Relaxed structures: amorphous SiO2/HfO2 with an oxide layer of 75% Dy and 25% Te

Each slab has the added oxide between SiO2 below and HfO2 above. Learned potentials melted, quenched and relaxed it. DFT then relaxed only its middle, for up to 12 steps.

A slab (Dy6Hf24O109Si24Te2), relaxed in r2SCAN:
165
Lattice="10.5 0 0 0 10.5 0 0 0 30" pbc="T T F"
O 3.78 10.468 5.436
O 1.109 0.936 5.515
O 9.047 0.356 5.726
O 6.567 9.819 5.695
O 8.426 7.992 5.853
Si 2.573 0.771 6.196
Si 8.095 9.594 6.227
Si 10.237 1.318 6.35
O 10.096 2.97 6.36
O 6.473 6.124 6.352
Si 5.128 10.182 6.36
O 3.135 2.263 6.534
O 8.878 5.301 6.599
Si 7.968 6.648 6.709
O 5.051 3.951 6.88
O 5.435 1.147 7.042
O 4.681 8.892 7.246
Si 4.541 2.48 7.33
Si 9.962 4.317 7.322
Si 5.628 5.337 7.503
O 0.673 5.413 7.602
O 2.347 10.496 7.632
O 8.275 9.634 7.84
O 10.433 0.871 7.905
O 2.32 7.533 8.02
O 4.578 6.407 8.11
O 7.896 7.128 8.278
Si 3.906 7.888 8.259
Si 0.96 6.769 8.496
O 10.276 7.886 8.483
Si 1.273 0.52 8.736
O 6.603 4.826 8.701
O 9.624 3.639 8.769
Si 8.754 8.41 8.792
O 4.354 2.448 8.937
O 1.808 1.88 9.427
O 3.989 8.188 9.855
O 0.994 9.906 9.874
Si 3.151 2.592 9.978
O 1.142 6.396 10.019
O 2.848 4.174 10.123
O 8.345 8.851 10.243
Si 6.861 5.043 10.347
Si 9.665 3.814 10.393
O 8.448 4.853 10.681
Si 1.871 5.227 10.841
O 9.348 2.34 10.962
O 6.464 6.47 11.046
O 0.521 4.335 11.194
O 3.646 1.88 11.316
O 6.045 3.991 11.301
Si 3.514 7.725 11.346
Si 1.036 9.529 11.458
O 2.942 6.187 11.668
O 2.358 8.722 11.827
Si 8.721 9.041 11.783
O 10.278 8.588 11.923
O 8.692 0.066 12.213
O 0.993 0.425 12.231
Si 8.79 1.657 12.322
O 4.788 7.976 12.315
O 7.257 2.058 12.496
Si 6.278 7.287 12.461
O 7.599 8.248 12.613
Si 6.295 3.32 12.774
Si 3.566 1.878 12.928
O 2.088 2.511 13.331
O 4.826 2.833 13.403
O 3.661 0.409 13.527
Si 0.901 1.387 13.524
O 9.884 2.024 13.496
O 6.135 6.664 13.926
O 6.915 4.065 14.033
O 1.15 0.592 14.903
Te 0.673 5.182 14.965
O 2.493 5.528 14.963
Dy 4.147 6.908 15.13
O 6.766 1.107 15.321
Hf 3.315 10.427 15.454
O 2.548 8.458 15.58
O 5.088 9.251 15.615
Dy 7.279 5.66 15.656
Dy 5.617 2.971 15.761
Te 6.913 9.85 15.844
O 10.469 6.683 15.865
O 5.224 5.249 16.047
O 3.934 1.682 16.071
O 0.602 3.788 16.214
Dy 0.591 8.764 16.578
Dy 0.476 1.659 16.867
O 7.563 3.809 16.875
O 9.564 10.478 17.114
O 2.054 0.011 17.185
O 7.57 7.181 17.161
O 6.742 10.188 17.674
O 1.146 8.426 18.632
O 1.601 2.051 18.739
O 9.563 2.072 18.665
Hf 8.282 3.74 18.701
O 9.467 5.452 18.77
Hf 8.296 0.318 18.862
O 4.207 1.823 18.899
O 1.608 5.564 18.873
O 4.149 5.741 18.888
O 3.861 8.981 18.944
Hf 2.822 0.319 19.015
Hf 8.109 6.994 19.008
Dy 2.938 3.8 19.076
O 8.96 8.869 19.112
O 7.088 2.22 19.312
Hf 2.675 7.207 19.334
O 7.028 5.091 19.518
O 6.48 7.469 20.114
O 6.608 10.479 20.255
O 1.351 0.099 20.371
Hf 5.489 1.786 20.397
Hf 0.274 2.031 20.397
Hf 0.249 5.419 20.402
Hf 5.38 5.65 20.405
Hf 0.08 8.883 20.383
Hf 5.278 9.028 20.422
O 1.463 3.707 20.7
O 9.372 0.321 20.764
O 4.517 3.731 20.768
O 9.39 3.678 20.797
O 1.386 7.237 20.846
O 4.09 0.242 20.906
O 9.359 7.102 20.864
O 4.065 7.261 20.944
O 0.036 1.967 22.524
O 5.289 1.968 22.53
O 0.04 5.463 22.523
O 5.289 5.469 22.531
O 0.039 8.965 22.524
O 5.292 8.964 22.529
O 2.764 1.97 22.727
O 8.01 1.968 22.718
O 2.762 5.471 22.725
O 8.012 5.471 22.718
O 2.761 8.972 22.726
O 8.014 8.968 22.718
Hf 3.878 0.22 23.018
Hf 9.127 0.22 23.006
Hf 3.878 3.722 23.015
Hf 9.126 3.719 23.004
Hf 3.876 7.222 23.017
Hf 9.128 7.219 23.005
Hf 1.291 1.969 24.111
Hf 6.544 1.967 24.112
Hf 1.29 5.467 24.111
Hf 6.545 5.469 24.112
Hf 1.289 8.968 24.112
Hf 6.546 8.966 24.112
O 2.437 0.22 24.541
O 5.252 0.218 24.487
O 7.693 0.218 24.534
O 10.498 0.219 24.48
O 2.438 3.72 24.539
O 5.25 3.722 24.487
O 7.691 3.719 24.531
O 10.497 3.72 24.479
O 2.436 7.219 24.54
O 5.25 7.224 24.487
O 7.693 7.217 24.535
O 10.496 7.219 24.48

A slab (Dy6Hf24O109Si24Te2), relaxed in r2SCAN:
165
Lattice="10.5 0 0 0 10.5 0 0 0 29" pbc="T T F"
O 0.8 4.905 5.087
O 2.121 7.28 5.071
O 0.813 2.128 5.432
O 10.127 7.461 5.442
O 3.674 9.359 5.376
O 4.831 1.484 5.48
O 3.021 3.514 5.548
Si 0.868 6.426 5.654
O 6.137 9.443 5.711
Si 1.425 3.586 5.835
O 0.05 10.174 5.845
Si 3.241 7.932 6.043
Si 4.831 10.38 5.954
Si 4.372 2.923 6.236
O 5.405 4.219 6.221
O 4.287 6.705 6.227
Si 9.913 8.779 6.395
O 6.742 6.724 6.463
Si 0.687 0.964 6.582
O 8.355 8.876 6.625
Si 6.857 8.357 6.707
Si 5.452 5.758 6.834
O 2.126 0.716 7.325
O 1.055 6.288 7.273
O 1.073 3.748 7.411
O 4.603 10.493 7.547
O 2.691 8.242 7.56
O 10.264 1.556 7.806
O 4.023 2.496 7.779
O 0.096 8.623 7.858
Si 3.498 0.993 8.177
Si 1.317 7.613 8.163
O 6.269 8.581 8.193
O 5.309 5.519 8.441
Si 0.381 2.865 8.565
O 9.61 3.389 9.384
O 7.486 4.903 9.593
O 3.432 0.714 9.748
O 1.524 2.445 9.666
O 1.421 7.216 9.704
Si 5.837 8.624 9.747
Si 6.074 5.657 9.856
O 4.248 8.775 10.072
Si 8.86 4.506 10.283
O 6.323 7.182 10.319
O 9.832 5.769 10.37
O 6.582 9.867 10.447
O 1.818 4.81 10.568
Si 0.884 6.117 10.748
O 9.233 9.595 10.68
Si 3.319 9.925 10.769
Dy 0.178 0.659 10.878
O 5.263 4.937 11.014
O 1.741 9.621 10.96
Si 2.064 3.294 11.057
Si 7.896 10.146 11.347
O 8.164 1.314 11.388
O 3.565 3.137 11.64
O 8.585 3.911 11.787
O 0.987 2.692 12.078
Si 4.924 3.912 12.216
O 3.873 10.339 12.219
O 6.178 2.824 12.293
O 0.828 6.566 12.269
Si 7.764 2.567 12.357
O 7.595 9.65 12.845
O 0.005 0.205 12.89
Dy 0.665 8.694 13.059
O 9.186 7.646 13.528
O 4.8 4.609 13.642
O 8.481 2.289 13.794
Dy 9.903 5.599 13.805
Si 3.533 10.001 13.791
O 2.679 8.594 13.895
Si 7.961 8.581 14.006
Dy 0.662 1.851 14.128
O 2.479 0.571 14.446
O 6.7 7.717 14.443
O 4.879 10.178 14.603
O 7.784 4.821 14.937
O 10.218 3.732 14.965
O 1.11 5.972 15.032
Te 4.63 2.459 15.373
Dy 5.683 5.944 15.368
O 0.367 8.64 15.429
O 8.38 9.49 15.358
O 6.502 2.196 15.468
Te 8.294 3.129 15.596
O 4.174 7.463 15.724
O 1.964 2.661 15.866
Hf 2.245 7.601 15.892
O 0.104 0.644 15.953
Dy 5.88 9.116 16.179
Si 9.849 9.691 16.17
O 4.766 4.016 16.508
Hf 1.191 4.431 16.519
Hf 2.189 0.711 16.692
O 4.177 1.29 16.793
O 6.351 7.203 17.092
O 2.353 9.182 17.225
O 2.121 6.139 17.306
O 10.072 4.428 17.593
O 9.557 9.621 17.748
O 2.331 3.821 18.256
O 5.716 9.543 18.289
O 8.853 1.983 18.35
O 2.048 0.817 18.608
O 6.27 2.308 18.604
Hf 4.909 3.707 18.653
O 5.796 5.412 18.867
Hf 5.854 7.389 18.968
Hf 9.432 0.41 19.349
Hf 9.502 3.581 19.34
Hf 2.281 5.887 19.317
O 3.613 7.449 19.296
Hf 2.304 9.159 19.415
Hf 5.679 0.637 19.526
O 0.816 7.374 19.495
O 7.749 7.713 19.562
O 4.115 2.074 19.782
Hf 2.197 2.54 19.817
O 8.314 5.088 19.931
O 0.238 2.051 19.985
O 7.59 0.078 20.127
O 3.7 4.67 20.139
O 0.591 4.813 20.129
Hf 9.366 6.869 20.051
O 0.548 9.894 20.167
O 3.955 10.025 20.159
O 2.308 3.368 21.731
O 5.805 3.369 21.733
O 9.307 3.364 21.735
O 2.307 8.616 21.747
O 5.806 8.617 21.747
O 9.306 8.613 21.746
O 2.308 0.642 21.935
O 5.81 0.642 21.937
O 9.308 0.637 21.94
O 2.307 5.894 21.932
O 5.812 5.894 21.937
O 9.309 5.892 21.933
Hf 0.558 4.779 22.217
Hf 4.058 4.782 22.217
Hf 7.56 4.78 22.221
Hf 0.559 10.027 22.231
Hf 4.058 10.029 22.231
Hf 7.557 10.027 22.233
Hf 2.309 2.118 23.317
Hf 5.809 2.118 23.318
Hf 9.309 2.113 23.319
Hf 2.308 7.361 23.326
Hf 5.81 7.363 23.328
Hf 9.31 7.36 23.326
O 0.559 0.97 23.749
O 4.059 0.971 23.747
O 0.561 3.408 23.688
O 4.054 3.41 23.688
O 7.554 3.406 23.69
O 0.558 6.214 23.748
O 4.058 6.215 23.747
O 0.558 8.655 23.703
O 4.057 8.655 23.703
O 7.553 8.654 23.704
O 7.559 0.968 23.753
O 7.564 6.213 23.751

A slab (Dy6Hf24O109Si24Te2), relaxed in r2SCAN:
165
Lattice="10.5 0 0 0 10.5 0 0 0 29" pbc="T T F"
O 8.537 1.519 5.046
O 7.318 6.586 5.148
O 7.627 9.33 5.083
O 8.149 4.062 5.321
O 9.685 7.836 5.278
O 0.241 3.421 5.389
O 1.026 5.926 5.553
Si 9.214 2.897 5.705
O 5.529 4.662 5.693
Si 8.112 7.9 5.713
Si 7.677 0.293 5.777
O 2.837 4.144 5.94
Si 7.079 5.138 5.883
Si 0.442 7.311 6.131
O 6.146 0.677 6.21
Si 1.261 4.443 6.19
O 1.574 8.473 6.397
Si 4.309 4.074 6.619
O 4.557 2.524 6.931
O 8.451 0.153 7.195
O 9.367 2.627 7.303
O 7.882 7.853 7.334
Si 5.653 1.527 7.53
O 7.405 5.312 7.475
O 10.353 6.924 7.582
O 3.285 7.091 7.695
O 0.984 4.418 7.81
Si 2.449 8.462 7.78
Si 8.473 1.536 8.063
O 7.002 2.208 8.133
O 4.376 4.827 8.053
O 3.362 9.729 8.129
Si 7.291 6.694 8.323
O 5.745 7.101 8.471
Si 4.351 6.326 8.629
O 5.23 0.638 8.801
Si 0.198 7.31 9.124
O 1.472 8.346 9.108
Si 0.953 4.454 9.416
Si 3.999 10.371 9.496
O 8.925 1.468 9.593
O 7.986 6.275 9.71
O 0.776 6.008 9.871
O 10.216 3.656 9.998
O 9.609 8.035 10.041
O 2.238 3.855 10.176
O 3.921 6.283 10.181
O 3.205 1.044 10.346
Si 8.991 2.802 10.525
O 7.706 3.772 10.549
O 4.146 9.185 10.55
Si 7.778 5.332 11.046
O 9.36 10.074 11.425
O 6.264 5.728 11.461
Si 4.684 5.733 11.552
Si 9.4 8.474 11.588
Dy 2.628 8.167 11.662
Si 2.55 3.926 11.779
Si 2.912 0.954 11.945
O 4.148 4.245 11.876
O 6.992 0.7 12.011
O 9.207 2.171 11.999
O 8.915 5.469 12.178
O 1.84 10.283 12.219
Si 8.615 0.692 12.31
O 0.262 8.033 12.409
O 8.084 7.984 12.417
O 2.426 2.433 12.478
O 1.674 5.047 12.519
O 4.029 6.775 12.566
O 4.332 0.638 12.828
Si 5.909 0.149 13.065
O 5.809 9.022 13.146
Dy 0.029 5.9 13.594
Si 6.978 7.938 13.675
O 8.952 0.35 13.822
O 2.661 8.517 13.988
O 6.244 6.612 14.133
Hf 0.859 9.506 14.122
O 0.221 3.566 14.451
O 6.255 0.545 14.604
Dy 4.116 6.703 14.743
O 1.921 0.555 14.846
Te 8.914 3.31 14.883
O 7.728 8.577 14.97
O 0.315 7.668 15.073
Dy 3.902 10.26 15.086
Dy 2.407 2.93 15.341
O 3.301 4.847 15.386
O 10.134 9.954 15.693
Hf 8.04 10.37 15.667
O 9.091 4.833 15.985
O 8.882 1.84 16.065
O 4.142 1.685 16.157
O 4.367 8.414 16.164
Hf 10.242 8.304 16.951
O 1.498 2.91 17.349
O 6.375 10.223 17.417
O 8.817 6.903 17.617
O 8.813 9.82 17.57
Dy 10.34 1.16 17.711
O 6.661 2.945 17.698
O 0.879 6.591 17.65
O 1.114 9.685 17.722
Hf 5.226 1.481 17.833
Hf 9.877 5.113 17.913
O 5.797 6.652 17.997
Hf 4.983 8.639 18.011
Te 5.04 4.767 18.114
O 9.529 3.187 18.204
O 3.958 10.435 18.457
O 4.062 2.841 18.786
O 3.369 5.2 18.975
O 3.34 8.065 18.993
Hf 2.154 3.191 19.19
Hf 7.837 2.982 19.328
Hf 1.962 6.654 19.328
Hf 7.585 6.861 19.293
Hf 2.213 9.877 19.322
Hf 7.691 10.086 19.31
O 8.542 5.059 19.429
O 8.879 1.189 19.468
O 1.332 1.316 19.601
O 6.283 1.294 19.739
O 6.049 4.7 19.719
O 0.885 4.817 19.674
O 6.146 8.509 19.721
O 8.66 8.399 19.769
O 0.962 8.318 19.895
O 2.095 3.08 21.44
O 7.343 3.085 21.419
O 2.094 6.584 21.443
O 7.341 6.589 21.422
O 2.095 10.087 21.441
O 7.34 10.095 21.418
O 4.813 3.087 21.623
O 10.068 3.082 21.627
O 4.811 6.588 21.62
O 10.068 6.585 21.63
O 4.811 10.088 21.621
O 10.067 10.084 21.625
Hf 0.685 1.333 21.922
Hf 5.93 1.338 21.902
Hf 0.683 4.833 21.925
Hf 5.929 4.838 21.903
Hf 0.684 8.336 21.924
Hf 5.928 8.34 21.901
Hf 3.35 3.084 23.022
Hf 8.591 3.083 23.008
Hf 3.35 6.586 23.022
Hf 8.591 6.586 23.009
Hf 3.35 10.086 23.023
Hf 8.591 10.087 23.007
O 2.054 1.337 23.399
O 4.499 1.335 23.439
O 7.298 1.342 23.379
O 9.74 1.332 23.441
O 2.053 4.835 23.399
O 4.497 4.837 23.437
O 7.297 4.84 23.376
O 9.737 4.833 23.44
O 2.054 8.337 23.399
O 4.498 8.336 23.439
O 7.298 8.345 23.372
O 9.738 8.336 23.442

A slab (Dy6Hf24O109Si24Te2), relaxed in r2SCAN:
165
Lattice="10.5 0 0 0 10.5 0 0 0 29" pbc="T T F"
O 0.289 7.352 5.153
O 8.168 8.371 5.152
O 7.539 0.433 5.311
O 5.524 9.154 5.283
O 8.546 5.795 5.361
O 2.95 8.216 5.358
O 7.878 3.098 5.687
Si 9.219 7.242 5.686
Si 7.068 9.426 5.753
O 3.415 0.221 6.014
Si 4.06 9.236 6.013
O 9.895 1.526 6.08
O 10.325 4.081 6.058
Si 1.636 7.568 6.079
Si 8.265 1.59 6.189
O 1.94 2.366 6.207
Si 8.732 4.411 6.18
Si 0.412 2.685 6.623
O 2.099 6.208 6.852
Si 2.875 1.327 7.057
O 9.375 7.399 7.303
O 1.203 8.597 7.269
O 7.112 9.356 7.385
O 4.313 8.902 7.564
O 4.19 2.051 7.703
O 8.316 4.594 7.724
O 7.849 1.303 7.767
O 9.588 9.929 8.017
Si 10.303 8.498 8.067
O 1.874 0.763 8.247
O 0.317 2.795 8.252
O 5.764 4.244 8.252
O 3.12 4.274 8.277
Si 2.657 5.803 8.327
Si 8.041 10.284 8.353
Si 4.426 3.384 8.606
O 3.954 6.67 8.783
Si 7.22 4.477 8.92
Si 4.271 8.253 9.027
Si 0.992 1.728 9.241
O 1.448 5.892 9.372
O 7.371 5.94 9.617
O 0.059 8.111 9.611
O 3.115 9.048 9.842
O 5.626 8.383 9.916
O 7.567 10.101 9.879
O 10.398 1.031 10.191
O 2.005 2.46 10.219
O 4.51 2.98 10.165
O 7.386 3.487 10.227
Si 0.616 6.801 10.377
Si 6.855 8.972 10.783
O 9.815 5.989 10.875
Si 8.226 6.234 10.945
Si 3.34 2.34 11.111
O 7.882 7.782 11.242
O 3.753 0.745 11.3
Si 2.982 9.83 11.265
Si 0.096 0.479 11.722
O 1.525 7.135 11.66
O 1.445 10.056 11.669
Si 7.203 3.674 11.864
O 9.319 10.113 12.12
O 7.781 5.245 12.166
O 3.554 8.745 12.337
O 6.386 9.481 12.293
O 3 3.107 12.44
O 5.806 3.64 12.611
O 8.256 2.788 12.707
Si 2.788 7.338 12.662
O 0.267 1.575 12.927
O 3.817 6.164 12.854
Te 6.606 8.037 13.644
Dy 8.419 0.725 13.709
Dy 4.135 4.214 13.786
O 2.024 7.603 14.119
Dy 9.175 4.278 14.224
Te 10.445 8.126 14.179
O 9.712 6.419 14.264
O 8.028 8.928 14.438
O 5.297 8.502 14.841
Dy 1.024 1.891 14.923
O 3.289 2.313 14.982
O 10.108 10.351 15.032
O 6.504 1.397 15.127
O 9.102 2.237 15.248
O 0.584 4.028 15.307
O 3.955 5.586 15.719
Dy 3.474 7.752 15.803
Hf 4.662 1.455 16.015
O 0.437 8.072 16.032
O 7.86 4.385 16.081
O 3.604 10.095 16.194
Hf 7.586 2.371 16.506
O 5.255 3.302 16.776
Hf 10.172 9.767 16.932
O 1.265 0.517 16.987
Dy 0.735 5.235 17.118
Si 2.733 0.051 17.496
Hf 4.206 4.858 17.539
O 2.552 6.728 17.633
O 8.519 8.835 17.571
O 8.897 0.996 17.7
O 6.115 1.099 17.732
O 9.406 6.393 17.748
O 3.358 1.536 17.767
O 5.968 5.904 17.946
Hf 7.921 5.129 17.966
O 2.314 4.032 18.062
O 5.666 8.83 18.208
O 9.81 3.875 18.315
Hf 7.24 10.016 18.482
O 7.439 3.264 18.618
O 2.874 9.47 18.651
O 0.392 8.844 18.758
Hf 9.384 2.244 19.304
Hf 2.218 7.71 19.348
Hf 9.374 7.676 19.34
Hf 5.779 2.286 19.418
Hf 2.646 2.561 19.407
O 4.423 3.74 19.416
Hf 5.957 7.367 19.43
O 0.75 1.641 19.746
O 7.73 6.195 19.828
O 7.595 1.1 19.943
O 0.626 6.528 19.895
O 4.079 6.735 19.867
O 7.644 8.747 19.948
O 4.165 1.212 20.007
O 2.412 2.401 21.543
O 5.908 2.398 21.542
O 9.411 2.396 21.541
O 2.404 7.649 21.537
O 5.911 7.647 21.539
O 9.413 7.646 21.539
O 2.409 5.123 21.733
O 5.911 5.121 21.733
O 9.411 5.118 21.729
O 2.411 10.375 21.734
O 5.91 10.371 21.731
O 9.411 10.371 21.73
Hf 0.661 0.991 22.024
Hf 4.161 0.992 22.026
Hf 7.661 0.989 22.024
Hf 0.659 6.241 22.021
Hf 4.16 6.239 22.021
Hf 7.662 6.238 22.022
Hf 2.41 3.655 23.126
Hf 5.91 3.654 23.125
Hf 9.411 3.654 23.124
Hf 2.409 8.903 23.122
Hf 5.91 8.904 23.121
Hf 9.411 8.903 23.122
O 0.661 2.363 23.497
O 4.161 2.364 23.498
O 7.66 2.362 23.493
O 0.66 7.612 23.495
O 4.156 7.614 23.489
O 7.662 7.612 23.491
O 0.658 4.805 23.551
O 4.16 4.805 23.551
O 7.662 4.804 23.552
O 0.659 10.054 23.551
O 4.161 10.054 23.551
O 7.659 10.053 23.55

A slab (Dy6Hf24O109Si24Te2), relaxed in r2SCAN:
165
Lattice="10.5 0 0 0 10.5 0 0 0 30" pbc="T T F"
O 8.62 4.161 5.446
O 5.714 4.137 5.638
O 0.747 5.16 5.604
O 2.702 7.331 5.731
O 5.277 7.773 5.918
O 3.892 2.138 6.066
Si 7.195 4.681 6.116
O 7.341 6.293 6.055
O 3.81 9.864 6.243
Si 10.064 4.243 6.265
Si 2.022 5.938 6.321
O 3.202 4.806 6.354
Si 4.367 3.67 6.489
Si 3.845 8.242 6.486
O 0.061 2.708 6.615
O 7.486 8.92 6.704
Si 6.628 7.547 6.771
O 9.301 0.423 6.884
Si 3.911 0.792 7.024
Si 8.727 9.537 7.535
O 9.757 8.275 7.617
Si 9.943 1.676 7.739
O 7.202 4.192 7.654
O 9.688 4.899 7.717
O 1.394 6.51 7.703
O 2.667 0.768 8.034
O 5.21 1.019 8.02
O 4.679 3.568 8.078
O 3.847 7.892 8.089
O 6.277 7.185 8.338
Si 0.535 7.675 8.424
Si 8.517 4.153 8.574
O 8.979 2.593 8.69
O 1.433 8.998 8.668
O 0.371 0.977 8.87
Si 5.148 2.332 9.006
O 8.257 10.079 8.986
Si 1.675 0.043 9.071
Si 4.896 7.31 9.196
O 6.552 2.591 9.774
O 0.004 7.067 9.827
O 8.264 5.026 9.861
O 4.245 5.97 9.882
O 4.054 2.248 10.187
O 5.084 8.352 10.425
O 2.338 0.092 10.524
Si 8.446 9.973 10.625
O 10.028 10.001 11.028
O 1.84 5.779 11.174
O 7.714 0.79 11.295
Si 7.04 2.259 11.288
Si 3.45 5.714 11.295
Si 0.431 6.571 11.303
O 7.936 8.586 11.326
Si 8.349 5.009 11.451
Si 4.18 2.677 11.742
O 8.034 3.444 11.842
O 3.855 4.26 11.911
O 9.85 5.475 11.887
O 7.274 6.076 12.003
Si 4.702 8.302 12.012
Si 2.729 0.185 12.082
O 5.707 2.342 12.228
O 3.844 6.943 12.281
O 0.483 7.864 12.276
O 3.941 9.663 12.393
O 3.154 1.699 12.518
Si 0.091 9.446 12.474
Si 7.475 7.617 12.593
O 1.435 10.243 12.902
O 5.995 8.192 12.957
O 9.537 9.883 13.589
O 8.394 7.456 13.876
Te 9.36 2.029 14.235
O 8.365 3.443 15.077
O 0.426 2.188 15.17
O 8.338 0.901 15.391
Hf 8.944 9.112 15.4
Dy 9.07 5.81 15.529
O 10.403 7.605 15.639
Te 4.799 5.063 15.848
O 7.125 8.806 15.901
O 2.991 9.358 16.199
O 3.248 4.24 16.432
Hf 7.195 2.167 16.631
Dy 5.145 9.033 16.643
O 6.077 3.923 16.673
O 10.4 4.789 16.801
Hf 1.379 8.49 16.842
O 10.171 9.858 16.802
O 5.952 0.723 16.89
Dy 1.333 3.256 16.872
O 5.193 6.556 16.915
O 8.299 6.247 17.371
O 2.302 6.864 17.509
O 7.959 1.651 18.354
O 1.11 1.721 18.46
Dy 9.837 0.232 18.812
O 8.198 4.096 18.809
Hf 9.735 5.447 18.756
Dy 6.576 5.639 18.792
O 1.311 9.374 18.752
O 4.721 9.598 18.768
O 4.674 1.863 18.909
O 1.192 4.277 18.869
O 7.843 9.619 18.91
O 4.435 4.752 18.999
Dy 2.895 0.568 19.064
Hf 2.643 5.72 19.122
Hf 6.298 0.551 19.153
O 0.658 6.697 19.611
O 8.51 6.657 19.854
O 6.071 7.367 20.007
O 3.056 7.251 20.349
Hf 4.572 3.259 20.407
Hf 7.909 8.375 20.446
O 9.812 1.821 20.468
Hf 1.031 2.997 20.459
Hf 8.156 3.039 20.492
Hf 1.206 8.352 20.486
Hf 4.586 8.519 20.516
O 6.483 1.899 20.621
O 2.781 2.02 20.642
O 9.859 9.336 20.752
O 6.365 4.44 20.865
O 9.862 4.403 20.855
O 2.758 4.515 20.946
O 2.828 9.743 20.915
O 6.252 9.78 20.953
O 1.074 3.302 22.567
O 4.572 3.307 22.565
O 8.081 3.302 22.567
O 1.077 8.551 22.575
O 4.576 8.556 22.573
O 8.085 8.55 22.576
O 1.073 0.579 22.77
O 4.574 0.581 22.765
O 8.077 0.577 22.769
O 1.075 5.83 22.768
O 4.577 5.834 22.76
O 8.078 5.83 22.765
Hf 2.826 4.719 23.049
Hf 6.326 4.72 23.048
Hf 9.827 4.717 23.053
Hf 2.823 9.967 23.058
Hf 6.325 9.968 23.057
Hf 9.827 9.965 23.061
Hf 4.574 2.057 24.149
Hf 1.074 2.057 24.155
Hf 8.075 2.054 24.153
Hf 1.077 7.302 24.16
Hf 4.578 7.303 24.155
Hf 8.08 7.301 24.158
O 2.823 3.352 24.524
O 6.323 3.351 24.519
O 9.824 3.35 24.529
O 2.825 8.599 24.531
O 6.328 8.599 24.529
O 9.83 8.598 24.538
O 2.825 0.911 24.58
O 6.323 0.91 24.578
O 9.823 0.909 24.583
O 2.83 6.157 24.577
O 6.327 6.157 24.576
O 9.826 6.155 24.581
